Relaxed structures from a DFT study of one impact of a neutral 14.3 eV Xe atom on bare Pt(111); on a line that passes 0.89 Å from Pt at the top and 1.11 Å from Pt at the top

They can include metastable forms, forms that only their symmetry keeps from distorting, and reference structures, such as a clean host or a free molecule. Many lattices were held, and may come from another functional. Learned potentials proposed many of the starting structures, and made any amorphous part.

A slab (140 Pt atoms), relaxed in r2SCAN with the first 28 atoms held:
140
Lattice="14.4224 2.7756 0 -9.615 11.1024 0 0 0 23" pbc="T T F"
Pt 0.801 1.388 2
Pt 5.609 1.388 2
Pt -1.603 2.776 2
Pt 3.205 2.776 2
Pt 8.012 2.776 2
Pt 12.82 2.776 2
Pt 0.801 4.163 2
Pt 5.609 4.163 2
Pt 10.416 4.163 2
Pt -1.603 5.551 2
Pt 3.205 5.551 2
Pt 8.012 5.551 2
Pt -4.006 6.939 2
Pt 0.801 6.939 2
Pt 5.609 6.939 2
Pt 10.416 6.939 2
Pt -6.41 8.327 2
Pt -1.603 8.327 2
Pt 3.205 8.327 2
Pt 8.012 8.327 2
Pt -4.006 9.715 2
Pt 0.801 9.715 2
Pt 5.609 9.715 2
Pt -6.41 11.102 2
Pt -1.603 11.102 2
Pt 3.205 11.102 2
Pt 0.801 12.49 2
Pt 5.609 12.49 2
Pt -0.802 1.386 4.33
Pt 4.004 1.386 4.33
Pt 1.602 2.774 4.33
Pt 6.409 2.774 4.33
Pt 11.215 2.774 4.33
Pt -0.804 4.161 4.328
Pt 4.004 4.161 4.33
Pt 8.813 4.162 4.33
Pt -3.207 5.549 4.33
Pt 6.408 5.549 4.327
Pt 11.216 5.549 4.33
Pt 1.601 5.55 4.33
Pt -5.61 6.937 4.33
Pt -0.804 6.937 4.33
Pt 4.004 6.937 4.33
Pt 8.812 6.938 4.33
Pt -3.206 8.325 4.33
Pt 1.601 8.325 4.33
Pt 6.408 8.325 4.33
Pt -5.611 9.712 4.327
Pt -0.803 9.712 4.33
Pt 4.005 9.713 4.33
Pt -8.015 11.1 4.33
Pt -3.207 11.101 4.33
Pt 1.6 11.1 4.327
Pt 6.408 11.1 4.331
Pt -0.803 12.488 4.33
Pt 4.004 12.489 4.33
Pt 2.402 1.386 6.622
Pt -0.003 2.772 6.621
Pt 4.805 2.772 6.622
Pt 9.614 2.774 6.622
Pt -2.404 4.161 6.622
Pt 2.404 4.16 6.621
Pt 7.209 4.16 6.621
Pt 12.016 4.159 6.622
Pt -0.001 5.547 6.621
Pt 4.807 5.549 6.622
Pt 9.615 5.548 6.622
Pt -2.405 6.937 6.622
Pt 2.403 6.936 6.622
Pt 7.211 6.935 6.621
Pt -4.81 8.323 6.621
Pt -0.002 8.323 6.622
Pt 4.806 8.325 6.622
Pt 9.614 8.323 6.622
Pt -7.212 9.712 6.622
Pt -2.403 9.711 6.621
Pt 2.401 9.711 6.621
Pt 7.209 9.711 6.622
Pt -4.808 11.099 6.621
Pt -0.001 11.1 6.622
Pt 4.808 11.099 6.622
Pt -2.405 12.487 6.621
Pt 2.403 12.486 6.621
Pt 4.806 13.875 6.621
Pt 0.801 1.38 8.912
Pt 5.609 1.383 8.912
Pt -1.604 2.77 8.911
Pt 3.204 2.77 8.913
Pt 8.012 2.768 8.912
Pt 12.82 2.77 8.912
Pt 0.8 4.157 8.911
Pt 5.607 4.158 8.911
Pt 10.415 4.158 8.913
Pt -1.602 5.546 8.911
Pt 3.203 5.545 8.913
Pt 8.011 5.545 8.911
Pt -4.007 6.932 8.912
Pt 0.801 6.934 8.912
Pt 5.609 6.934 8.911
Pt 10.414 6.933 8.913
Pt -6.411 8.321 8.911
Pt -1.604 8.322 8.913
Pt 3.204 8.319 8.912
Pt 8.013 8.321 8.912
Pt -4.008 9.708 8.911
Pt 0.8 9.709 8.911
Pt 5.608 9.709 8.913
Pt -6.41 11.097 8.911
Pt -1.605 11.097 8.912
Pt 3.203 11.096 8.911
Pt 0.801 12.485 8.911
Pt 5.607 12.484 8.913
Pt -0.804 1.381 11.244
Pt 4.003 1.379 11.246
Pt 1.599 2.768 11.245
Pt 6.407 2.769 11.244
Pt 11.214 2.767 11.246
Pt -0.804 4.155 11.243
Pt 4.005 4.155 11.245
Pt 8.81 4.156 11.245
Pt -3.208 5.542 11.244
Pt 1.599 5.542 11.245
Pt 6.407 5.543 11.243
Pt 11.217 5.543 11.246
Pt -5.611 6.932 11.244
Pt -0.804 6.93 11.245
Pt 4.003 6.929 11.244
Pt 8.811 6.93 11.245
Pt -3.208 8.319 11.245
Pt 1.6 8.32 11.244
Pt 6.407 8.318 11.246
Pt -5.611 9.706 11.243
Pt -0.802 9.707 11.245
Pt 4.003 9.707 11.245
Pt -8.015 11.093 11.244
Pt -3.208 11.094 11.245
Pt 1.6 11.094 11.243
Pt 6.409 11.094 11.245
Pt -0.804 12.481 11.244
Pt 4.003 12.481 11.245
